Relaxed crystal structures

LaAlCl (P-3m1), relaxed in r2SCAN+rVV10:
{"group": "P-3m1", "cell": {"a": 4.337, "c": 10.341}, "sites": [["La", "2c", 0, 0, 0.2166], ["Al", "2d", "1/3", "2/3", 0.0224], ["Cl", "2d", "1/3", "2/3", 0.6305]]}

SrGaCl (P-3m1), relaxed in r2SCAN+rVV10:
{"group": "P-3m1", "cell": {"a": 4.308, "c": 10.558}, "sites": [["Sr", "2c", 0, 0, 0.2267], ["Ga", "2d", "1/3", "2/3", 0.0054], ["Cl", "2d", "1/3", "2/3", 0.6339]]}

CsRbCl (R3m), relaxed in r2SCAN+rVV10:
{"group": "R3m", "cell": {"a": 4.811, "c": 25.633}, "sites": [["Cl", "3a", 0, 0, 0], ["Rb", "3a", 0, 0, 0.26], ["Cs", "3a", 0, 0, 0.7474]]}

RbKCl (R3m), relaxed in r2SCAN+rVV10:
{"group": "R3m", "cell": {"a": 4.534, "c": 24.106}, "sites": [["Cl", "3a", 0, 0, 0], ["Rb", "3a", 0, 0, 0.2497], ["K", "3a", 0, 0, 0.7408]]}

RbKCl (P4/nmm), relaxed in r2SCAN+rVV10:
{"group": "P4/nmm", "origin": 2, "cell": {"a": 4.504, "c": 13.887}, "sites": [["Cl", "2c", 0.25, 0.25, 0.1128], ["K", "2c", 0.25, 0.25, 0.8894], ["Rb", "2c", 0.25, 0.25, 0.3589]]}

CsKCl (P4/nmm), relaxed in r2SCAN+rVV10:
{"group": "P4/nmm", "origin": 2, "cell": {"a": 4.584, "c": 14.708}, "sites": [["Cl", "2c", 0.25, 0.25, 0.1065], ["K", "2c", 0.25, 0.25, 0.8965], ["Cs", "2c", 0.25, 0.25, 0.3484]]}

CsRbCl (P4/nmm), relaxed in r2SCAN+rVV10:
{"group": "P4/nmm", "origin": 2, "cell": {"a": 4.934, "c": 13.837}, "sites": [["Cl", "2c", 0.25, 0.25, 0.1261], ["Cs", "2c", 0.25, 0.25, 0.8765], ["Rb", "2c", 0.25, 0.25, 0.3703]]}
